Relaxed crystal structures

Cs3HF2 (I4/mmm), relaxed in r2SCAN+rVV10:
{"group": "I4/mmm", "cell": {"a": 4.26, "c": 18.079}, "sites": [["Cs", "2a", 0, 0, 0], ["Cs", "4e", 0, 0, 0.3308], ["H", "2b", 0, 0, 0.5], ["F", "4e", 0, 0, 0.1665]]}

Cs2CaH2F2 (I4/mmm), relaxed in r2SCAN+rVV10:
{"group": "I4/mmm", "cell": {"a": 4.459, "c": 14.905}, "sites": [["Cs", "4e", 0, 0, 0.3473], ["Ca", "2a", 0, 0, 0], ["H", "4c", 0, 0.5, 0], ["F", "4e", 0, 0, 0.1501]]}

Cs2KHF2 (I4/mmm), relaxed in r2SCAN+rVV10:
{"group": "I4/mmm", "cell": {"a": 4.139, "c": 17.542}, "sites": [["K", "2a", 0, 0, 0], ["Cs", "4e", 0, 0, 0.3311], ["H", "2b", 0, 0, 0.5], ["F", "4e", 0, 0, 0.1537]]}

CsHF2 (I4/mcm), relaxed in r2SCAN+rVV10:
{"group": "I4/mcm", "cell": {"a": 6.038, "c": 7.758}, "sites": [["Cs", "4a", 0, 0, 0.25], ["H", "4d", 0, 0.5, 0], ["F", "8h", 0.1333, 0.6333, 0]]}

Cs2(HF2)I (P4/mbm), relaxed in r2SCAN+rVV10:
{"group": "P4/mbm", "cell": {"a": 6.226, "c": 8.375}, "sites": [["Cs", "4e", 0, 0, 0.2264], ["H", "2d", 0, 0.5, 0], ["F", "4g", 0.1297, 0.6297, 0], ["I", "2c", 0, 0.5, 0.5]]}

Cs3(HF2)2I (Amm2), no spin, relaxed in r2SCAN+rVV10:
{"group": "Amm2", "cell": {"a": 4.086, "b": 17.983, "c": 6.361}, "sites": [["I", "2a", 0, 0, 0], ["Cs", "2b", 0.5, 0, 0.5084], ["Cs", "4e", 0.5, 0.1778, 0.1], ["H", "4d", 0, 0.1669, 0.6034], ["F", "4d", 0, 0.1304, 0.4623], ["F", "4d", 0, 0.2069, 0.7483]]}

Cs3(HF2)2I (Amm2), relaxed in r2SCAN+rVV10:
{"group": "Amm2", "cell": {"a": 4.086, "b": 17.991, "c": 6.36}, "sites": [["I", "2a", 0, 0, 0], ["Cs", "2b", 0.5, 0, 0.5083], ["Cs", "4e", 0.5, 0.1778, 0.1], ["H", "4d", 0, 0.1669, 0.6033], ["F", "4d", 0, 0.1304, 0.4623], ["F", "4d", 0, 0.207, 0.7483]]}

Cs3(HF2)2I (Amm2), relaxed in r2SCAN:
{"group": "Amm2", "cell": {"a": 4.133, "b": 18.314, "c": 6.43}, "sites": [["I", "2a", 0, 0, 0], ["Cs", "2b", 0.5, 0, 0.5077], ["Cs", "4e", 0.5, 0.1776, 0.0929], ["H", "4d", 0, 0.1671, 0.5976], ["F", "4d", 0, 0.1302, 0.4612], ["F", "4d", 0, 0.2077, 0.7396]]}
